Relaxed structures from a DFT study of these cases:
- tricarbonyl(cycloheptatriene)molybdenum adsorbed on a full inhibitor layer of ethanol (bound by EtOH → C2H5O* + ½ H2; 5.9 per nm²) on bare Mo(110)
- the reaction Mo(cht)(CO)3 → Mo(cht)(CO)3* (between the inhibitors; Mo(cht)(CO)3 = tricarbonyl(cycloheptatriene)molybdenum) at a full inhibitor layer of ethanol (bound by EtOH → C2H5O* + ½ H2; 5.9 per nm²) on bare Mo(110)
- the reaction [C2H5O]* + Mo(cht)(CO)3 → [C2H5O]Mo(cht)(CO)2* + CO (Mo(cht)(CO)3 = tricarbonyl(cycloheptatriene)molybdenum) at a full inhibitor layer of ethanol (bound by EtOH → C2H5O* + ½ H2; 5.9 per nm²) on bare Mo(110)
- tricarbonyl(cycloheptatriene)molybdenum adsorbed on a full inhibitor layer of ethanol (bound by EtOH → C2H5O* + ½ H2; 5.9 per nm²), less one molecule per cell, on bare Mo(110)
- the reaction Mo(cht)(CO)3 → Mo(cht)(CO)3* (between the inhibitors; Mo(cht)(CO)3 = tricarbonyl(cycloheptatriene)molybdenum) at a full inhibitor layer of ethanol (bound by EtOH → C2H5O* + ½ H2; 5.9 per nm²), less one molecule per cell, on bare Mo(110)
- the reaction [C2H5O]* + Mo(cht)(CO)3 → [C2H5O]Mo(cht)(CO)2* + CO (Mo(cht)(CO)3 = tricarbonyl(cycloheptatriene)molybdenum) at a full inhibitor layer of ethanol (bound by EtOH → C2H5O* + ½ H2; 5.9 per nm²), less one molecule per cell, on bare Mo(110)

They can include metastable forms and reference structures, such as a clean host or a free molecule. Learned potentials proposed many of the starting structures, and made any amorphous part.

A slab (C25H48Mo89O10), relaxed in r2SCAN+rVV10 with the first 44 atoms held:
172
Lattice="12.9631 0 0 -6.1003 11.8623 0 0 0 30" pbc="T T F"
Mo 6.482 0 6
Mo 9.15 0.539 6
Mo 11.819 1.078 6
Mo 1.525 1.618 6
Mo 4.194 2.157 6
Mo 6.863 2.696 6
Mo 9.532 3.235 6
Mo -0.762 3.774 6
Mo 1.906 4.314 6
Mo 4.575 4.853 6
Mo 7.244 5.392 6
Mo -3.05 5.931 6
Mo -0.381 6.47 6
Mo 2.288 7.01 6
Mo 4.957 7.549 6
Mo 7.625 8.088 6
Mo -2.669 8.627 6
Mo 0 9.166 6
Mo 2.669 9.706 6
Mo 5.338 10.245 6
Mo -4.957 10.784 6
Mo -2.288 11.323 6
Mo 0 0 8.223
Mo 2.669 0.539 8.223
Mo 5.338 1.078 8.223
Mo 8.007 1.618 8.223
Mo 10.676 2.157 8.223
Mo 0.381 2.696 8.223
Mo 3.05 3.235 8.223
Mo 5.719 3.774 8.223
Mo 8.388 4.314 8.223
Mo -1.906 4.853 8.223
Mo 0.763 5.392 8.223
Mo 3.431 5.931 8.223
Mo 6.1 6.47 8.223
Mo 8.769 7.01 8.223
Mo -1.525 7.549 8.223
Mo 1.144 8.088 8.223
Mo 3.813 8.627 8.223
Mo 6.482 9.166 8.223
Mo -3.813 9.706 8.223
Mo -1.144 10.245 8.223
Mo 1.525 10.784 8.223
Mo 4.194 11.323 8.223
Mo 11.838 1.035 10.427
Mo 4.186 2.165 10.441
Mo 9.528 3.236 10.411
Mo 1.905 4.316 10.434
Mo -2.697 8.615 10.434
Mo 2.688 9.705 10.433
Mo 0.401 11.85 10.438
Mo 9.153 0.54 10.454
Mo 1.526 1.584 10.48
Mo 6.865 2.698 10.461
Mo -0.755 3.762 10.476
Mo 4.585 4.878 10.464
Mo 7.282 5.419 10.482
Mo 9.904 5.916 10.466
Mo -0.396 6.456 10.48
Mo 2.273 6.993 10.461
Mo 4.953 7.543 10.469
Mo 7.61 8.067 10.505
Mo -0.007 9.151 10.454
Mo 5.342 10.26 10.46
Mo -4.952 10.776 10.461
Mo -2.269 11.351 10.474
Mo 5.739 3.774 12.477
Mo 1.185 8.14 12.537
Mo 2.605 0.529 12.626
Mo 7.9 1.667 12.579
Mo 10.629 2.075 12.599
Mo 0.313 2.789 12.609
Mo 3.089 3.255 12.603
Mo -1.936 4.76 12.64
Mo -1.554 7.498 12.623
Mo 3.829 8.585 12.553
Mo 6.487 9.182 12.583
Mo -3.754 9.788 12.58
Mo -1.212 10.209 12.556
Mo 1.45 10.827 12.607
Mo 5.38 1.074 12.716
Mo 0.839 5.439 12.725
Mo 3.411 5.829 12.665
Mo 8.839 7.04 12.724
Mo 4.097 11.235 12.66
Mo -0.024 0.071 12.787
Mo 8.471 4.343 12.752
Mo 6.039 6.455 12.772
O 0.071 7.125 14.046
O 8.081 8.762 14.043
O 3.792 1.732 14.091
O -0.263 4.309 14.122
O -0.278 11.291 14.148
C 9.536 2.512 14.194
O 7.793 5.867 14.169
O 4.548 6.559 14.334
H 3.191 10.561 14.437
O 8.351 2.92 14.52
O -0.001 0.37 14.944
Mo 11.002 1.019 14.918
H 5.846 3.208 15.071
H -1.367 9.825 15.086
H 4.964 9.275 15.301
C -1.003 10.84 15.305
C 3.764 11.036 15.302
H 1.959 0.075 15.389
H 1.431 1.755 15.412
H 1.874 3.927 15.448
C 0.101 7.433 15.449
H 1.813 8.744 15.396
C 7.806 9.083 15.417
H 7.328 10.065 15.43
H -1.897 11.459 15.399
H 8.302 0.601 15.457
H 6.138 1.537 15.501
C 4.039 2.096 15.465
C -0.233 4.095 15.541
H 5.292 5.028 15.488
C 4.524 5.802 15.549
H -2.919 6.324 15.541
H 9.817 4.577 15.603
H 3.559 5.288 15.612
C 7.983 5.698 15.59
H 2.204 7.048 15.608
H -0.608 8.245 15.625
C 1.139 0.739 15.703
C 5.497 2.392 15.713
H 3.438 2.976 15.699
H -0.544 3.058 15.696
H 7.064 8.361 15.764
H 7.411 4.818 15.895
C 1.49 7.821 15.889
C 9.168 0.219 16
H -0.999 4.722 16.005
C 9.431 5.525 15.969
H -0.267 6.563 15.994
H -3.279 9.912 16.05
C 4.631 10.077 15.962
H 3.696 1.287 16.116
H 7.559 6.573 16.083
C 1.129 4.299 16.153
H -3.36 8.151 16.184
C -3.929 9.073 16.294
H 1.359 5.341 16.358
H 0.752 10.295 16.399
C 10.627 2.099 16.523
C -0.179 10.834 16.564
H 5.646 2.696 16.754
C 4.738 6.656 16.775
H 5.717 7.132 16.757
H 3.99 7.442 16.861
H 0.062 11.841 16.9
H 1.523 7.969 16.973
H 1.204 3.737 17.088
H 9.528 5.53 17.058
C 0.907 0.641 17.192
C 5.121 10.054 17.23
H -4.233 9.169 17.34
O 10.267 2.779 17.398
H 5.807 9.239 17.449
H -0.734 10.331 17.362
C 8.898 0.167 17.501
H 0.053 1.251 17.496
H -5.401 11.475 17.489
H 1.794 0.988 17.73
H 4.688 6.027 17.669
H 2.125 11.179 17.675
H 8.332 1.062 17.771
C 4.918 10.965 18.327
C 10.043 0.014 18.449
H 5.639 10.887 19.138
H 10.038 0.653 19.325
